Relaxed structures from a DFT study of an adlayer of atomic C on Al-terminated θ-CuAl2(001)

They can include metastable forms and reference structures, such as a clean host or a free molecule. Learned potentials proposed many of the starting structures, and made any amorphous part.

A slab (Al64C8Cu24), relaxed in rev-vdW-DF2 with the first 48 atoms held:
96
Lattice="12.0884 0 0 0 12.0884 0 0 0 22.5" pbc="T T F"
Al 3.979 0.957 6
Al 10.023 0.957 6
Al 0.957 2.065 6
Al 7.001 2.065 6
Al 5.088 3.979 6
Al 11.132 3.979 6
Al 2.065 5.088 6
Al 8.11 5.088 6
Al 3.979 7.001 6
Al 10.023 7.001 6
Al 0.957 8.11 6
Al 7.001 8.11 6
Al 5.088 10.023 6
Al 11.132 10.023 6
Al 2.065 11.132 6
Al 8.11 11.132 6
Cu 0 0 7.218
Cu 6.044 0 7.218
Cu 3.022 3.022 7.218
Cu 9.066 3.022 7.218
Cu 0 6.044 7.218
Cu 6.044 6.044 7.218
Cu 3.022 9.066 7.218
Cu 9.066 9.066 7.218
Al 2.065 0.957 8.435
Al 8.11 0.957 8.435
Al 5.088 2.065 8.435
Al 11.132 2.065 8.435
Al 0.957 3.979 8.435
Al 7.001 3.979 8.435
Al 3.979 5.088 8.435
Al 10.023 5.088 8.435
Al 2.065 7.001 8.435
Al 8.11 7.001 8.435
Al 5.088 8.11 8.435
Al 11.132 8.11 8.435
Al 0.957 10.023 8.435
Al 7.001 10.023 8.435
Al 3.979 11.132 8.435
Al 10.023 11.132 8.435
Cu 0 0 9.653
Cu 6.044 0 9.653
Cu 3.022 3.022 9.653
Cu 9.066 3.022 9.653
Cu 0 6.044 9.653
Cu 6.044 6.044 9.653
Cu 3.022 9.066 9.653
Cu 9.066 9.066 9.653
Al 3.911 0.907 10.72
Al 9.912 0.909 10.724
Al 0.898 2.157 10.732
Al 6.907 2.178 10.708
Al 9.964 6.935 10.716
Al 3.88 6.955 10.727
Al 0.867 8.232 10.707
Al 7.979 5.089 10.805
Al 6.92 8.176 10.777
Al 10.994 4.011 10.943
Al 4.883 4.078 10.935
Al 1.891 5.054 10.972
Al 4.906 10.083 10.985
Al 10.929 10.11 10.971
Al 1.895 11.149 10.961
Al 7.919 11.053 11
Cu 5.892 0.274 12.075
Cu 11.908 0.278 12.107
Cu 2.881 2.862 12.104
Cu 5.889 6.243 12.117
Cu 11.965 6.308 12.07
Cu 2.789 8.932 12.102
Cu 8.763 3.094 12.187
Cu 8.9 8.746 12.216
C 4.563 3.797 13.013
C 10.636 3.792 12.994
C 1.547 5.414 13.038
C 4.526 9.814 13.035
C 10.688 9.891 13.009
C 7.59 11.482 13.039
C 1.579 11.554 13.036
Al 6.571 3.95 13.117
Al 9.569 5.435 13.082
Al 3.517 5.428 13.312
Al 0.586 9.911 13.307
Al 3.563 11.509 13.277
Al 9.559 11.455 13.322
Al 0.503 3.798 13.38
Al 6.497 9.896 13.399
Al 10.545 1.845 13.506
Al 1.548 1.389 13.611
Al 7.556 1.366 13.582
Al 4.689 1.861 13.615
Al 1.492 7.378 13.603
Al 4.505 7.867 13.609
Al 10.828 7.977 13.671
Al 7.263 7.433 13.792
C 9.133 7.121 13.926

A slab (Al64C12Cu24), relaxed in rev-vdW-DF2 with the first 48 atoms held:
100
Lattice="12.0884 0 0 0 12.0884 0 0 0 22.5" pbc="T T F"
Al 3.979 0.957 6
Al 10.023 0.957 6
Al 0.957 2.065 6
Al 7.001 2.065 6
Al 5.088 3.979 6
Al 11.132 3.979 6
Al 2.065 5.088 6
Al 8.11 5.088 6
Al 3.979 7.001 6
Al 10.023 7.001 6
Al 0.957 8.11 6
Al 7.001 8.11 6
Al 5.088 10.023 6
Al 11.132 10.023 6
Al 2.065 11.132 6
Al 8.11 11.132 6
Cu 0 0 7.218
Cu 6.044 0 7.218
Cu 3.022 3.022 7.218
Cu 9.066 3.022 7.218
Cu 0 6.044 7.218
Cu 6.044 6.044 7.218
Cu 3.022 9.066 7.218
Cu 9.066 9.066 7.218
Al 2.065 0.957 8.435
Al 8.11 0.957 8.435
Al 5.088 2.065 8.435
Al 11.132 2.065 8.435
Al 0.957 3.979 8.435
Al 7.001 3.979 8.435
Al 3.979 5.088 8.435
Al 10.023 5.088 8.435
Al 2.065 7.001 8.435
Al 8.11 7.001 8.435
Al 5.088 8.11 8.435
Al 11.132 8.11 8.435
Al 0.957 10.023 8.435
Al 7.001 10.023 8.435
Al 3.979 11.132 8.435
Al 10.023 11.132 8.435
Cu 0 0 9.653
Cu 6.044 0 9.653
Cu 3.022 3.022 9.653
Cu 9.066 3.022 9.653
Cu 0 6.044 9.653
Cu 6.044 6.044 9.653
Cu 3.022 9.066 9.653
Cu 9.066 9.066 9.653
Al 3.898 0.784 10.538
Al 5.115 3.873 10.561
Al 3.859 6.669 10.595
Al 5.089 10.027 10.627
Al 11.233 3.995 10.724
Al 9.842 6.876 10.674
Al 10.133 0.988 10.819
Al 1.065 2.099 10.802
Al 11.066 9.988 10.769
Al 8.013 11.137 10.828
Al 7.996 4.893 10.894
Al 1.181 7.875 10.979
Al 2.039 10.939 10.997
Al 6.73 8.053 11.177
Al 2.147 4.913 11.633
Al 6.727 2.285 11.745
Cu 3.44 2.689 11.997
Cu 5.898 5.665 12.001
Cu 3.57 8.581 12.005
Cu 5.75 12.053 12.028
Cu 9.295 3.025 12.081
Cu 11.891 6.02 12.06
Cu 8.836 8.85 12.174
Cu 0.263 0.242 12.255
C 10.677 9.686 12.811
C 7.868 11.487 12.834
C 10.279 1.183 12.96
C 0.663 7.7 12.979
Al 9.808 11.336 13.022
Al 9.814 5.213 13.134
Al 0.519 9.65 13.145
C 1.812 11.101 13.103
Al 3.125 0.514 13.167
Al 11.641 2.6 13.167
C 6.969 8.42 13.271
Al 10.792 7.753 13.384
Al 8.341 1.157 13.565
C 2.486 5.078 13.65
Al 6.501 10.309 13.56
Al 7.781 6.713 13.688
Al 7.319 4.161 13.847
Al 4.301 4.338 13.813
Al 2.253 6.972 13.781
C 6.884 2.311 13.924
Al 5.317 7.437 13.864
C 4.89 11.526 13.919
C 3.586 2.33 14.028
C 5.925 5.548 14.034
C 3.637 8.297 14.04
Al 3.442 10.185 13.956
Al 1.852 3.306 14.114
Al 5.268 1.337 14.344

A slab (Al64C12Cu24), relaxed in rev-vdW-DF2 with the first 48 atoms held:
100
Lattice="12.0884 0 0 0 12.0884 0 0 0 22.5" pbc="T T F"
Al 3.979 0.957 6
Al 10.023 0.957 6
Al 0.957 2.065 6
Al 7.001 2.065 6
Al 5.088 3.979 6
Al 11.132 3.979 6
Al 2.065 5.088 6
Al 8.11 5.088 6
Al 3.979 7.001 6
Al 10.023 7.001 6
Al 0.957 8.11 6
Al 7.001 8.11 6
Al 5.088 10.023 6
Al 11.132 10.023 6
Al 2.065 11.132 6
Al 8.11 11.132 6
Cu 0 0 7.218
Cu 6.044 0 7.218
Cu 3.022 3.022 7.218
Cu 9.066 3.022 7.218
Cu 0 6.044 7.218
Cu 6.044 6.044 7.218
Cu 3.022 9.066 7.218
Cu 9.066 9.066 7.218
Al 2.065 0.957 8.435
Al 8.11 0.957 8.435
Al 5.088 2.065 8.435
Al 11.132 2.065 8.435
Al 0.957 3.979 8.435
Al 7.001 3.979 8.435
Al 3.979 5.088 8.435
Al 10.023 5.088 8.435
Al 2.065 7.001 8.435
Al 8.11 7.001 8.435
Al 5.088 8.11 8.435
Al 11.132 8.11 8.435
Al 0.957 10.023 8.435
Al 7.001 10.023 8.435
Al 3.979 11.132 8.435
Al 10.023 11.132 8.435
Cu 0 0 9.653
Cu 6.044 0 9.653
Cu 3.022 3.022 9.653
Cu 9.066 3.022 9.653
Cu 0 6.044 9.653
Cu 6.044 6.044 9.653
Cu 3.022 9.066 9.653
Cu 9.066 9.066 9.653
Al 3.895 0.783 10.55
Al 3.832 6.678 10.573
Al 5.082 3.852 10.661
Al 9.854 6.921 10.679
Al 5.059 10.093 10.67
Al 7.002 2.08 10.794
Al 0.989 2.172 10.762
Al 11.143 4.048 10.781
Al 10.99 10.081 10.832
Al 8.012 11.111 10.818
Al 10.164 1.035 10.867
Al 8.001 4.978 10.889
Al 1.123 7.947 10.947
Al 2.088 10.913 10.999
Al 6.665 8.084 11.197
Al 2.1 4.916 11.588
Cu 3.334 2.664 11.994
Cu 5.84 5.708 11.975
Cu 3.582 8.579 12.004
Cu 5.825 0.125 12.085
Cu 9.105 3.063 12.138
Cu 11.871 6.062 12.073
Cu 0.386 0.241 12.176
Cu 8.785 8.898 12.185
C 7.757 11.526 12.795
C 10.072 1.303 12.944
C 0.62 7.784 12.945
C 10.619 9.825 12.889
Al 9.789 5.234 13.126
C 1.826 11.124 13.107
Al 9.686 11.466 13.085
Al 3.179 0.514 13.203
Al 11.579 2.542 13.18
Al 0.475 9.731 13.178
Al 10.743 7.84 13.313
C 6.941 8.407 13.29
Al 8.051 1.274 13.538
C 2.417 5.093 13.605
Al 7.7 6.627 13.607
Al 6.443 10.311 13.563
Al 2.201 6.996 13.741
Al 4.243 4.336 13.759
Al 5.289 7.414 13.891
C 4.862 11.554 13.949
C 3.561 2.352 14.023
Al 7.187 3.962 14.012
C 5.907 5.494 13.983
C 3.611 8.287 14.043
Al 3.432 10.183 13.963
Al 1.804 3.313 14.105
Al 5.25 1.368 14.524
C 6.928 2.235 14.716

A slab (Al64C12Cu24), relaxed in rev-vdW-DF2 with the first 48 atoms held:
100
Lattice="12.0884 0 0 0 12.0884 0 0 0 22.5" pbc="T T F"
Al 3.979 0.957 6
Al 10.023 0.957 6
Al 0.957 2.065 6
Al 7.001 2.065 6
Al 5.088 3.979 6
Al 11.132 3.979 6
Al 2.065 5.088 6
Al 8.11 5.088 6
Al 3.979 7.001 6
Al 10.023 7.001 6
Al 0.957 8.11 6
Al 7.001 8.11 6
Al 5.088 10.023 6
Al 11.132 10.023 6
Al 2.065 11.132 6
Al 8.11 11.132 6
Cu 0 0 7.218
Cu 6.044 0 7.218
Cu 3.022 3.022 7.218
Cu 9.066 3.022 7.218
Cu 0 6.044 7.218
Cu 6.044 6.044 7.218
Cu 3.022 9.066 7.218
Cu 9.066 9.066 7.218
Al 2.065 0.957 8.435
Al 8.11 0.957 8.435
Al 5.088 2.065 8.435
Al 11.132 2.065 8.435
Al 0.957 3.979 8.435
Al 7.001 3.979 8.435
Al 3.979 5.088 8.435
Al 10.023 5.088 8.435
Al 2.065 7.001 8.435
Al 8.11 7.001 8.435
Al 5.088 8.11 8.435
Al 11.132 8.11 8.435
Al 0.957 10.023 8.435
Al 7.001 10.023 8.435
Al 3.979 11.132 8.435
Al 10.023 11.132 8.435
Cu 0 0 9.653
Cu 6.044 0 9.653
Cu 3.022 3.022 9.653
Cu 9.066 3.022 9.653
Cu 0 6.044 9.653
Cu 6.044 6.044 9.653
Cu 3.022 9.066 9.653
Cu 9.066 9.066 9.653
Al 2.004 5.032 10.656
Al 8.107 5.138 10.718
Al 3.967 6.909 10.674
Al 10.045 6.937 10.698
Al 1.017 2.142 10.824
Al 5.023 3.968 10.75
Al 11.082 4.115 10.821
Al 7.039 8.033 10.755
Al 5.138 9.956 10.846
Al 10.056 0.973 10.903
Al 4.094 1.112 10.892
Al 11.051 9.939 10.903
Al 1.944 10.992 10.898
Al 8.028 11.139 10.912
Al 7.065 2.271 11.007
Al 1 8.022 10.992
Cu 6.053 5.984 12.016
Cu 6.056 0.125 12.149
Cu 9.206 3.282 12.111
Cu 0.144 5.957 12.143
Cu 8.932 8.736 12.099
Cu 3.173 8.767 12.096
Cu 12.079 0.035 12.163
Cu 3.627 5.195 12.402
C 1.094 2.373 12.831
C 4.964 9.541 12.941
C 10.286 0.835 13.029
C 4.298 0.915 12.977
C 10.619 9.535 13.036
C 1.828 11.103 13.012
C 0.739 7.677 13.141
C 7.718 11.433 13.053
Al 2.329 0.992 13.182
C 7.446 2.861 13.23
Al 0.506 9.628 13.234
Al 3.838 11.062 13.317
Al 9.639 11.115 13.309
Al 8.348 1.182 13.433
Al 6.871 9.731 13.384
Al 11.336 2.367 13.473
Al 5.434 2.554 13.451
Al 1.417 4.196 13.472
Al 4.826 7.607 13.544
Al 10.747 7.557 13.452
Al 7.752 4.863 13.56
Al 10.63 4.807 13.654
Al 2.327 6.921 13.95
C 6.159 6.157 14.045
C 9.336 6.22 14.09
Al 7.777 7.394 14.18
C 2.844 5.11 14.386
Al 4.738 4.754 14.588

A slab (Al64C12Cu24), relaxed in rev-vdW-DF2 with the first 48 atoms held:
100
Lattice="12.0884 0 0 0 12.0884 0 0 0 22.5" pbc="T T F"
Al 3.979 0.957 6
Al 10.023 0.957 6
Al 0.957 2.065 6
Al 7.001 2.065 6
Al 5.088 3.979 6
Al 11.132 3.979 6
Al 2.065 5.088 6
Al 8.11 5.088 6
Al 3.979 7.001 6
Al 10.023 7.001 6
Al 0.957 8.11 6
Al 7.001 8.11 6
Al 5.088 10.023 6
Al 11.132 10.023 6
Al 2.065 11.132 6
Al 8.11 11.132 6
Cu 0 0 7.218
Cu 6.044 0 7.218
Cu 3.022 3.022 7.218
Cu 9.066 3.022 7.218
Cu 0 6.044 7.218
Cu 6.044 6.044 7.218
Cu 3.022 9.066 7.218
Cu 9.066 9.066 7.218
Al 2.065 0.957 8.435
Al 8.11 0.957 8.435
Al 5.088 2.065 8.435
Al 11.132 2.065 8.435
Al 0.957 3.979 8.435
Al 7.001 3.979 8.435
Al 3.979 5.088 8.435
Al 10.023 5.088 8.435
Al 2.065 7.001 8.435
Al 8.11 7.001 8.435
Al 5.088 8.11 8.435
Al 11.132 8.11 8.435
Al 0.957 10.023 8.435
Al 7.001 10.023 8.435
Al 3.979 11.132 8.435
Al 10.023 11.132 8.435
Cu 0 0 9.653
Cu 6.044 0 9.653
Cu 3.022 3.022 9.653
Cu 9.066 3.022 9.653
Cu 0 6.044 9.653
Cu 6.044 6.044 9.653
Cu 3.022 9.066 9.653
Cu 9.066 9.066 9.653
Al 6.971 2.146 10.643
Al 8.198 11.188 10.634
Al 3.959 0.936 10.743
Al 0.848 2.238 10.66
Al 2.089 5.09 10.726
Al 3.969 6.968 10.74
Al 6.974 8.192 10.7
Al 5.075 4.083 10.753
Al 8.085 5.062 10.771
Al 0.846 8.207 10.83
Al 1.962 11.03 10.86
Al 11.099 4.173 11.034
Al 9.917 6.996 10.973
Al 5.078 10.069 10.978
Al 10.934 10.265 10.991
Al 9.957 1.121 11.101
Cu 0.113 0.305 12.035
Cu 6.116 6.137 11.97
Cu 6.538 0.162 12.114
Cu 0.213 6.111 12.137
Cu 3.035 8.851 12.128
Cu 8.882 9.18 12.144
Cu 8.877 3.186 12.15
Cu 3.148 3.318 12.202
C 3.861 1.255 12.74
Al 5.437 2.365 12.844
C 0.852 7.968 12.998
C 4.768 9.822 13.05
C 1.729 11.425 12.965
C 9.488 7.104 13.065
C 10.666 10.184 13.105
C 9.615 1.59 13.237
C 11.632 4.4 13.161
Al 2.457 6.623 13.176
Al 0.579 9.964 13.249
Al 3.678 11.43 13.189
Al 11.38 2.406 13.28
Al 1.918 1.337 13.353
Al 4.859 7.811 13.435
Al 10.967 8.213 13.448
Al 9.355 11.675 13.388
Al 9.913 5.235 13.519
Al 6.679 10.086 13.623
Al 7.677 7.585 13.698
Al 7.45 4.67 13.76
Al 1.344 3.956 13.879
C 3.032 4.832 13.898
C 7.438 11.811 13.907
C 6.152 6.312 13.969
Al 7.686 1.666 14.092
C 6.34 3.187 14.345
Al 4.936 4.68 14.319

A slab (Al64C16Cu24), relaxed in rev-vdW-DF2 with the first 48 atoms held:
104
Lattice="12.0884 0 0 0 12.0884 0 0 0 22.5" pbc="T T F"
Al 3.979 0.957 6
Al 10.023 0.957 6
Al 0.957 2.065 6
Al 7.001 2.065 6
Al 5.088 3.979 6
Al 11.132 3.979 6
Al 2.065 5.088 6
Al 8.11 5.088 6
Al 3.979 7.001 6
Al 10.023 7.001 6
Al 0.957 8.11 6
Al 7.001 8.11 6
Al 5.088 10.023 6
Al 11.132 10.023 6
Al 2.065 11.132 6
Al 8.11 11.132 6
Cu 0 0 7.218
Cu 6.044 0 7.218
Cu 3.022 3.022 7.218
Cu 9.066 3.022 7.218
Cu 0 6.044 7.218
Cu 6.044 6.044 7.218
Cu 3.022 9.066 7.218
Cu 9.066 9.066 7.218
Al 2.065 0.957 8.435
Al 8.11 0.957 8.435
Al 5.088 2.065 8.435
Al 11.132 2.065 8.435
Al 0.957 3.979 8.435
Al 7.001 3.979 8.435
Al 3.979 5.088 8.435
Al 10.023 5.088 8.435
Al 2.065 7.001 8.435
Al 8.11 7.001 8.435
Al 5.088 8.11 8.435
Al 11.132 8.11 8.435
Al 0.957 10.023 8.435
Al 7.001 10.023 8.435
Al 3.979 11.132 8.435
Al 10.023 11.132 8.435
Cu 0 0 9.653
Cu 6.044 0 9.653
Cu 3.022 3.022 9.653
Cu 9.066 3.022 9.653
Cu 0 6.044 9.653
Cu 6.044 6.044 9.653
Cu 3.022 9.066 9.653
Cu 9.066 9.066 9.653
Al 3.885 0.736 10.503
Al 5.181 3.76 10.503
Al 3.886 6.783 10.504
Al 5.18 9.804 10.504
Al 9.838 0.873 10.562
Al 11.318 3.894 10.563
Al 9.839 6.918 10.563
Al 11.316 9.94 10.562
Al 1.328 1.707 10.986
Al 7.738 4.729 10.984
Al 1.328 7.752 10.985
Al 7.736 10.772 10.987
Al 6.239 1.699 11.638
Al 2.826 4.721 11.637
Al 6.241 7.744 11.641
Al 2.825 10.765 11.641
Cu 8.511 2.658 12.118
Cu 0.554 5.681 12.119
Cu 8.513 8.704 12.121
Cu 0.553 11.726 12.12
Cu 3.805 2.375 12.253
Cu 5.259 5.398 12.254
Cu 3.807 8.42 12.256
Cu 5.258 11.442 12.255
C 9.671 1.011 12.558
C 11.481 4.033 12.558
C 9.672 7.055 12.559
C 11.481 10.077 12.558
C 0.835 1.559 12.95
Al 11.113 2.148 12.86
C 8.229 4.58 12.947
Al 10.039 5.17 12.859
C 0.836 7.603 12.949
Al 11.114 8.192 12.859
Al 10.039 11.214 12.859
C 8.229 10.624 12.951
Al 7.973 0.422 13.389
Al 1.091 3.444 13.388
Al 7.973 6.465 13.389
Al 1.091 9.488 13.389
C 6.761 1.843 13.607
C 2.303 4.865 13.606
C 6.763 7.887 13.61
C 2.301 10.909 13.609
Al 2.297 0.739 13.892
Al 6.766 3.76 13.89
Al 2.299 6.782 13.89
Al 6.766 9.805 13.893
Al 5.233 0.891 14.376
C 3.655 1.99 14.367
Al 3.831 3.914 14.374
C 5.409 5.012 14.367
Al 5.233 6.935 14.377
C 3.656 8.034 14.368
Al 3.83 9.958 14.378
C 5.408 11.056 14.369

A slab (Al64C16Cu24), relaxed in rev-vdW-DF2 with the first 48 atoms held:
104
Lattice="12.0884 0 0 0 12.0884 0 0 0 22.5" pbc="T T F"
Al 3.979 0.957 6
Al 10.023 0.957 6
Al 0.957 2.065 6
Al 7.001 2.065 6
Al 5.088 3.979 6
Al 11.132 3.979 6
Al 2.065 5.088 6
Al 8.11 5.088 6
Al 3.979 7.001 6
Al 10.023 7.001 6
Al 0.957 8.11 6
Al 7.001 8.11 6
Al 5.088 10.023 6
Al 11.132 10.023 6
Al 2.065 11.132 6
Al 8.11 11.132 6
Cu 0 0 7.218
Cu 6.044 0 7.218
Cu 3.022 3.022 7.218
Cu 9.066 3.022 7.218
Cu 0 6.044 7.218
Cu 6.044 6.044 7.218
Cu 3.022 9.066 7.218
Cu 9.066 9.066 7.218
Al 2.065 0.957 8.435
Al 8.11 0.957 8.435
Al 5.088 2.065 8.435
Al 11.132 2.065 8.435
Al 0.957 3.979 8.435
Al 7.001 3.979 8.435
Al 3.979 5.088 8.435
Al 10.023 5.088 8.435
Al 2.065 7.001 8.435
Al 8.11 7.001 8.435
Al 5.088 8.11 8.435
Al 11.132 8.11 8.435
Al 0.957 10.023 8.435
Al 7.001 10.023 8.435
Al 3.979 11.132 8.435
Al 10.023 11.132 8.435
Cu 0 0 9.653
Cu 6.044 0 9.653
Cu 3.022 3.022 9.653
Cu 9.066 3.022 9.653
Cu 0 6.044 9.653
Cu 6.044 6.044 9.653
Cu 3.022 9.066 9.653
Cu 9.066 9.066 9.653
Al 3.891 0.76 10.574
Al 9.934 0.761 10.574
Al 3.891 6.805 10.575
Al 9.934 6.805 10.574
Al 5.021 4.011 10.704
Al 11.066 4.011 10.705
Al 5.022 10.055 10.704
Al 11.066 10.056 10.705
Al 0.88 2.023 10.938
Al 6.925 2.022 10.938
Al 0.879 8.067 10.938
Al 6.924 8.067 10.938
Al 2.038 4.949 11.051
Al 8.079 4.948 11.051
Al 2.036 10.993 11.051
Al 8.079 10.992 11.051
Cu 3.295 2.594 11.999
Cu 9.337 2.596 11.999
Cu 3.292 8.64 11.999
Cu 9.336 8.64 11.999
Cu 5.794 5.923 12.078
Cu 11.836 5.924 12.078
Cu 5.793 11.967 12.078
Cu 11.835 11.969 12.078
C 0.315 2.013 12.91
C 6.359 2.014 12.908
C 0.315 8.058 12.91
C 6.359 8.058 12.909
C 1.846 5.133 13.033
C 7.889 5.134 13.032
C 1.847 11.177 13.033
C 7.889 11.177 13.032
Al 1.907 1.019 13.524
Al 7.951 1.019 13.523
Al 0.34 3.939 13.51
Al 6.385 3.938 13.512
Al 1.907 7.063 13.524
Al 7.952 7.063 13.524
Al 0.34 9.984 13.51
Al 6.385 9.983 13.512
Al 3.369 4.205 13.899
Al 9.413 4.206 13.899
Al 3.37 10.249 13.9
Al 9.413 10.25 13.899
Al 4.867 1.146 13.96
Al 10.911 1.147 13.96
C 3.304 2.252 14.028
C 9.348 2.253 14.029
C 5 5.236 13.973
C 11.043 5.237 13.97
Al 4.868 7.19 13.96
Al 10.911 7.191 13.959
C 3.305 8.296 14.029
C 9.348 8.298 14.029
C 5.001 11.28 13.973
C 11.043 11.281 13.97

A slab (Al64C16Cu24), relaxed in rev-vdW-DF2 with the first 48 atoms held:
104
Lattice="12.0884 0 0 0 12.0884 0 0 0 22.5" pbc="T T F"
Al 3.979 0.957 6
Al 10.023 0.957 6
Al 0.957 2.065 6
Al 7.001 2.065 6
Al 5.088 3.979 6
Al 11.132 3.979 6
Al 2.065 5.088 6
Al 8.11 5.088 6
Al 3.979 7.001 6
Al 10.023 7.001 6
Al 0.957 8.11 6
Al 7.001 8.11 6
Al 5.088 10.023 6
Al 11.132 10.023 6
Al 2.065 11.132 6
Al 8.11 11.132 6
Cu 0 0 7.218
Cu 6.044 0 7.218
Cu 3.022 3.022 7.218
Cu 9.066 3.022 7.218
Cu 0 6.044 7.218
Cu 6.044 6.044 7.218
Cu 3.022 9.066 7.218
Cu 9.066 9.066 7.218
Al 2.065 0.957 8.435
Al 8.11 0.957 8.435
Al 5.088 2.065 8.435
Al 11.132 2.065 8.435
Al 0.957 3.979 8.435
Al 7.001 3.979 8.435
Al 3.979 5.088 8.435
Al 10.023 5.088 8.435
Al 2.065 7.001 8.435
Al 8.11 7.001 8.435
Al 5.088 8.11 8.435
Al 11.132 8.11 8.435
Al 0.957 10.023 8.435
Al 7.001 10.023 8.435
Al 3.979 11.132 8.435
Al 10.023 11.132 8.435
Cu 0 0 9.653
Cu 6.044 0 9.653
Cu 3.022 3.022 9.653
Cu 9.066 3.022 9.653
Cu 0 6.044 9.653
Cu 6.044 6.044 9.653
Cu 3.022 9.066 9.653
Cu 9.066 9.066 9.653
Al 9.973 0.849 10.624
Al 3.92 0.876 10.602
Al 3.92 6.92 10.602
Al 9.974 6.896 10.627
Al 6.998 1.999 10.732
Al 11.044 4.075 10.697
Al 6.997 8.044 10.732
Al 11.044 10.12 10.697
Al 0.642 2.042 10.874
Al 4.853 4.154 10.926
Al 2.039 5.027 10.946
Al 8.13 5.045 10.945
Al 0.642 8.087 10.874
Al 4.854 10.198 10.925
Al 2.039 11.073 10.945
Al 8.128 11.088 10.945
Cu 2.726 2.524 12.005
Cu 9.366 2.747 12.041
Cu 2.727 8.568 12.005
Cu 9.364 8.797 12.043
Cu 11.913 5.902 12.122
Cu 11.912 11.946 12.122
Cu 5.751 0.055 12.258
Cu 5.751 6.099 12.26
C 6.71 1.802 12.721
C 6.71 7.848 12.721
C 0.477 1.973 12.925
C 5.076 4.318 12.947
C 0.477 8.017 12.925
C 5.075 10.363 12.947
C 8.291 4.977 12.982
C 1.899 5.115 12.956
C 8.292 11.019 12.982
C 1.898 11.159 12.955
Al 6.889 3.728 13.197
Al 6.888 9.773 13.198
Al 4.883 2.185 13.268
Al 4.883 8.229 13.269
Al 8.25 0.848 13.434
Al 8.249 6.894 13.434
Al 0.452 3.899 13.523
Al 0.452 9.943 13.523
Al 1.957 0.898 13.685
Al 1.958 6.943 13.684
Al 3.349 4.166 13.793
Al 3.349 10.21 13.793
Al 11.104 1.101 14.058
C 9.516 2.177 14.06
Al 9.68 4.124 14.079
Al 11.104 7.145 14.058
C 9.516 8.222 14.061
Al 9.681 10.168 14.082
C 3.234 2.236 14.187
C 11.261 5.209 14.174
C 3.234 8.281 14.188
C 11.262 11.253 14.176

A slab (Al64C18Cu24), relaxed in rev-vdW-DF2 with the first 48 atoms held:
106
Lattice="12.0884 0 0 0 12.0884 0 0 0 22.5" pbc="T T F"
Al 3.979 0.957 6
Al 10.023 0.957 6
Al 0.957 2.065 6
Al 7.001 2.065 6
Al 5.088 3.979 6
Al 11.132 3.979 6
Al 2.065 5.088 6
Al 8.11 5.088 6
Al 3.979 7.001 6
Al 10.023 7.001 6
Al 0.957 8.11 6
Al 7.001 8.11 6
Al 5.088 10.023 6
Al 11.132 10.023 6
Al 2.065 11.132 6
Al 8.11 11.132 6
Cu 0 0 7.218
Cu 6.044 0 7.218
Cu 3.022 3.022 7.218
Cu 9.066 3.022 7.218
Cu 0 6.044 7.218
Cu 6.044 6.044 7.218
Cu 3.022 9.066 7.218
Cu 9.066 9.066 7.218
Al 2.065 0.957 8.435
Al 8.11 0.957 8.435
Al 5.088 2.065 8.435
Al 11.132 2.065 8.435
Al 0.957 3.979 8.435
Al 7.001 3.979 8.435
Al 3.979 5.088 8.435
Al 10.023 5.088 8.435
Al 2.065 7.001 8.435
Al 8.11 7.001 8.435
Al 5.088 8.11 8.435
Al 11.132 8.11 8.435
Al 0.957 10.023 8.435
Al 7.001 10.023 8.435
Al 3.979 11.132 8.435
Al 10.023 11.132 8.435
Cu 0 0 9.653
Cu 6.044 0 9.653
Cu 3.022 3.022 9.653
Cu 9.066 3.022 9.653
Cu 0 6.044 9.653
Cu 6.044 6.044 9.653
Cu 3.022 9.066 9.653
Cu 9.066 9.066 9.653
Al 4.012 0.922 10.628
Al 0.962 8.143 10.636
Al 6.891 8.209 10.595
Al 10.046 7 10.694
Al 11.018 9.99 10.666
Al 2.031 11.2 10.683
Al 10.031 0.811 10.765
Al 1.067 1.942 10.904
Al 7.024 1.969 10.857
Al 11.192 3.907 10.879
Al 5.061 3.958 10.882
Al 2.01 5.022 10.918
Al 8.011 5.016 10.886
Al 4.014 7.048 10.875
Al 7.807 11.127 10.907
Al 4.934 10.319 11.039
Cu 8.816 9.271 12.034
Cu 3.108 2.71 12.111
Cu 9.082 2.905 12.084
Cu 2.901 9.338 12.114
Cu 0.233 6.197 12.187
Cu 6.206 6.259 12.182
Cu 11.915 11.302 12.505
C 10.414 6.704 12.598
C 0.933 8.136 12.584
C 6.908 8.177 12.551
C 1.755 10.999 12.589
C 10.267 0.31 12.773
C 4.355 6.779 12.846
C 7.225 2.04 12.904
C 7.721 10.926 12.929
C 1.353 1.974 13.013
C 4.764 3.492 12.997
C 10.91 3.498 12.992
C 7.886 5.265 13.056
Al 8.39 0.607 13.157
Al 11.511 1.677 13.232
C 1.811 5.352 13.207
Al 2.587 0.481 13.348
Al 6.66 3.835 13.291
Al 3.712 5.027 13.313
Al 9.822 5.003 13.258
Al 8.523 7.16 13.281
Al 5.3 1.618 13.445
Al 0.742 3.809 13.377
Al 11.097 8.438 13.377
Cu 5.806 11.189 13.412
Al 2.463 7.261 13.535
Al 4.976 8.445 13.704
Al 9.821 10.664 13.897
Al 1.326 9.689 14.021
C 4.292 0.187 14.229
C 9.277 8.752 14.208
Al 7.449 9.386 14.223
C 11.629 10.248 14.31
C 3.07 8.957 14.422
C 5.811 9.673 15.062
Al 4.125 10.514 15.098
